Relaxed structures: monolayer Sb2Te3 on Cr(110)

The learned potential PET-MAD placed the sheet on the contact. DFT then relaxed the sheet and the contact's outer planes.

The sheet on a slab of the contact (Cr55Sb8Te12), relaxed in r2SCAN+rVV10:
75
Lattice="0 7.3843 0 -8.5266 0 0 0 0 32.405" pbc="T T F"
Cr 0 0 7.028
Cr -6.201 0.671 7.028
Cr -3.876 1.343 7.028
Cr -1.55 2.014 7.028
Cr -7.752 2.685 7.028
Cr -5.426 3.357 7.028
Cr -3.101 4.028 7.028
Cr -0.775 4.699 7.028
Cr -6.976 5.37 7.028
Cr -4.651 6.042 7.028
Cr -2.325 6.713 7.028
Cr -4.263 0 8.907
Cr -1.938 0.671 8.907
Cr -8.139 1.343 8.907
Cr -5.814 2.014 8.907
Cr -3.488 2.685 8.907
Cr -1.163 3.357 8.907
Cr -7.364 4.028 8.907
Cr -5.039 4.699 8.907
Cr -2.713 5.37 8.907
Cr -0.388 6.042 8.907
Cr -6.589 6.713 8.907
Cr 0 0 10.906
Cr -6.201 0.671 10.906
Cr -3.876 1.343 10.906
Cr -1.55 2.014 10.906
Cr -7.752 2.685 10.906
Cr -5.426 3.357 10.906
Cr -3.101 4.028 10.906
Cr -0.775 4.699 10.906
Cr -6.976 5.37 10.906
Cr -4.651 6.042 10.906
Cr -2.325 6.713 10.906
Cr -4.263 0 12.884
Cr -1.938 0.671 12.884
Cr -8.139 1.343 12.884
Cr -5.814 2.014 12.884
Cr -3.488 2.685 12.884
Cr -1.163 3.357 12.884
Cr -7.364 4.028 12.884
Cr -5.039 4.699 12.884
Cr -2.713 5.37 12.884
Cr -0.388 6.042 12.884
Cr -6.589 6.713 12.884
Cr -5.386 3.393 14.713
Cr -7.013 5.333 14.719
Cr -7.706 2.663 14.813
Cr -3.089 4.056 14.838
Cr -0.766 4.693 14.78
Cr -2.367 6.7 14.827
Cr -6.194 0.684 14.877
Cr -3.838 1.358 14.898
Cr -1.532 2.035 14.852
Cr -4.738 6.066 14.865
Cr -0.006 7.357 14.859
Te -5.681 2.271 16.922
Te -6.83 6.521 16.901
Sb -1.603 0.524 17.047
Te -0.533 3.385 16.966
Te -3.457 5.461 16.989
Sb -3.791 1.194 18.912
Sb -2.549 3.654 19.556
Sb -6.297 4.315 20.126
Te -6.316 1.801 21.408
Te -8.48 5.548 21.481
Te -1.954 1.696 21.551
Te -4.229 5.603 21.593
Sb -8.437 3.062 23.345
Sb -4.172 3.007 23.389
Sb -6.35 6.628 23.559
Sb -2.049 6.734 23.849
Te -4.251 0.626 25.225
Te -2.035 4.221 25.197
Te -6.269 4.26 25.183
Te -8.478 0.682 25.276

The sheet on a slab of the contact (Cr66Sb8Te12), relaxed in r2SCAN+rVV10:
86
Lattice="0 7.3843 0 -8.5266 0 0 0 0 34.3757" pbc="T T F"
Cr -4.263 0 7.021
Cr -1.938 0.671 7.021
Cr -8.139 1.343 7.021
Cr -5.814 2.014 7.021
Cr -3.488 2.685 7.021
Cr -1.163 3.357 7.021
Cr -7.364 4.028 7.021
Cr -5.039 4.699 7.021
Cr -2.713 5.37 7.021
Cr -0.388 6.042 7.021
Cr -6.589 6.713 7.021
Cr 0 0 8.906
Cr -6.201 0.671 8.906
Cr -3.876 1.343 8.906
Cr -1.55 2.014 8.906
Cr -7.752 2.685 8.906
Cr -5.426 3.357 8.906
Cr -3.101 4.028 8.906
Cr -0.775 4.699 8.906
Cr -6.976 5.37 8.906
Cr -4.651 6.042 8.906
Cr -2.325 6.713 8.906
Cr -4.263 0 10.905
Cr -1.938 0.671 10.905
Cr -8.139 1.343 10.905
Cr -5.814 2.014 10.905
Cr -3.488 2.685 10.905
Cr -1.163 3.357 10.905
Cr -7.364 4.028 10.905
Cr -5.039 4.699 10.905
Cr -2.713 5.37 10.905
Cr -0.388 6.042 10.905
Cr -6.589 6.713 10.905
Cr 0 0 12.884
Cr -6.201 0.671 12.884
Cr -3.876 1.343 12.884
Cr -1.55 2.014 12.884
Cr -7.752 2.685 12.884
Cr -5.426 3.357 12.884
Cr -3.101 4.028 12.884
Cr -0.775 4.699 12.884
Cr -6.976 5.37 12.884
Cr -4.651 6.042 12.884
Cr -2.325 6.713 12.884
Cr -4.263 0 14.866
Cr -1.938 0.671 14.866
Cr -8.139 1.343 14.866
Cr -5.814 2.014 14.866
Cr -3.488 2.685 14.866
Cr -1.163 3.357 14.866
Cr -7.364 4.028 14.866
Cr -5.039 4.699 14.866
Cr -2.713 5.37 14.866
Cr -0.388 6.042 14.866
Cr -6.589 6.713 14.866
Cr -5.386 3.395 16.702
Cr -7.013 5.329 16.71
Cr -1.533 2.041 16.839
Cr -7.705 2.664 16.8
Cr -3.093 4.061 16.82
Cr -0.767 4.691 16.774
Cr -2.362 6.702 16.814
Cr -0.003 7.357 16.848
Cr -6.192 0.685 16.864
Cr -3.838 1.361 16.887
Cr -4.741 6.066 16.852
Te -5.673 2.268 18.909
Te -6.823 6.521 18.889
Sb -1.59 0.527 19.038
Te -0.513 3.381 18.961
Te -3.445 5.464 18.974
Sb -3.781 1.2 20.897
Sb -2.553 3.664 21.537
Sb -6.281 4.319 22.114
Te -6.312 1.809 23.403
Te -1.95 1.705 23.532
Te -8.471 5.557 23.464
Te -4.226 5.618 23.577
Sb -8.429 3.07 25.327
Sb -4.164 3.014 25.378
Sb -6.347 6.633 25.546
Sb -2.042 6.74 25.835
Te -4.244 0.636 27.211
Te -2.033 4.233 27.186
Te -6.27 4.262 27.169
Te -8.477 0.692 27.261
